Relaxed structures: Ti4Ni7Ge6

In Ti4Ni7Ge6, one Ni atom in 14 (6-fold site) was replaced by Mn, Co or Zn. All runs used one cell of 34 atoms, in which the atoms and the lattice relaxed.

Ti4Ni7Ge6 (Im-3m), relaxed in r2SCAN (VASP):
{"group": "Im-3m", "cell": {"a": 7.663}, "sites": [["Ge", "12e", 0, 0, 0.312], ["Ni", "2a", 0, 0, 0], ["Ni", "12d", 0, 0.25, 0.5], ["Ti", "8c", 0.25, 0.25, 0.25]]}

Ti4Ni7Ge6 (Im-3m), relaxed in PBEsol (VASP):
{"group": "Im-3m", "cell": {"a": 7.629}, "sites": [["Ge", "12e", 0, 0, 0.3109], ["Ni", "2a", 0, 0, 0], ["Ni", "12d", 0, 0.25, 0.5], ["Ti", "8c", 0.25, 0.25, 0.25]]}

Mn substituting for Ni (6-fold site) in Ti4Ni7Ge6 (Im-3m), 1 in 14, relaxed in r2SCAN (VASP):
{"group": "Pm-3m", "cell": {"a": 7.657}, "sites": [["Ge", "6e", 0, 0, 0.3118], ["Ge", "6f", 0.1894, 0.5, 0.5], ["Mn", "1a", 0, 0, 0], ["Ni", "1b", 0.5, 0.5, 0.5], ["Ni", "12h", 0, 0.2521, 0.5], ["Ti", "8g", 0.2448, 0.2448, 0.2448]]}

Mn substituting for Ni (6-fold site) in Ti4Ni7Ge6 (Im-3m), 1 in 14, relaxed in PBEsol (VASP):
{"group": "Pm-3m", "cell": {"a": 7.622}, "sites": [["Ge", "6e", 0, 0, 0.3109], ["Ge", "6f", 0.1907, 0.5, 0.5], ["Mn", "1a", 0, 0, 0], ["Ni", "1b", 0.5, 0.5, 0.5], ["Ni", "12h", 0, 0.2521, 0.5], ["Ti", "8g", 0.2449, 0.2449, 0.2449]]}

Co substituting for Ni (6-fold site) in Ti4Ni7Ge6 (Im-3m), 1 in 14, relaxed in r2SCAN (VASP):
{"group": "Pm-3m", "cell": {"a": 7.654}, "sites": [["Co", "1a", 0, 0, 0], ["Ge", "6e", 0, 0, 0.3105], ["Ge", "6f", 0.1884, 0.5, 0.5], ["Ni", "1b", 0.5, 0.5, 0.5], ["Ni", "12h", 0, 0.2501, 0.5], ["Ti", "8g", 0.2485, 0.2485, 0.2485]]}

Co substituting for Ni (6-fold site) in Ti4Ni7Ge6 (Im-3m), 1 in 14, relaxed in PBEsol (VASP):
{"group": "Pm-3m", "cell": {"a": 7.621}, "sites": [["Co", "1a", 0, 0, 0], ["Ge", "6e", 0, 0, 0.3095], ["Ge", "6f", 0.1894, 0.5, 0.5], ["Ni", "1b", 0.5, 0.5, 0.5], ["Ni", "12h", 0, 0.25, 0.5], ["Ti", "8g", 0.2487, 0.2487, 0.2487]]}

Zn substituting for Ni (6-fold site) in Ti4Ni7Ge6 (Im-3m), 1 in 14, relaxed in r2SCAN (VASP):
{"group": "Pm-3m", "cell": {"a": 7.704}, "sites": [["Ge", "6e", 0, 0, 0.3227], ["Ge", "6f", 0.1898, 0.5, 0.5], ["Ni", "1b", 0.5, 0.5, 0.5], ["Ni", "12h", 0, 0.2545, 0.5], ["Ti", "8g", 0.2482, 0.2482, 0.2482], ["Zn", "1a", 0, 0, 0]]}

Zn substituting for Ni (6-fold site) in Ti4Ni7Ge6 (Im-3m), 1 in 14, relaxed in PBEsol (VASP):
{"group": "Pm-3m", "cell": {"a": 7.669}, "sites": [["Ge", "6e", 0, 0, 0.321], ["Ge", "6f", 0.1907, 0.5, 0.5], ["Ni", "1b", 0.5, 0.5, 0.5], ["Ni", "12h", 0, 0.2542, 0.5], ["Ti", "8g", 0.2482, 0.2482, 0.2482], ["Zn", "1a", 0, 0, 0]]}
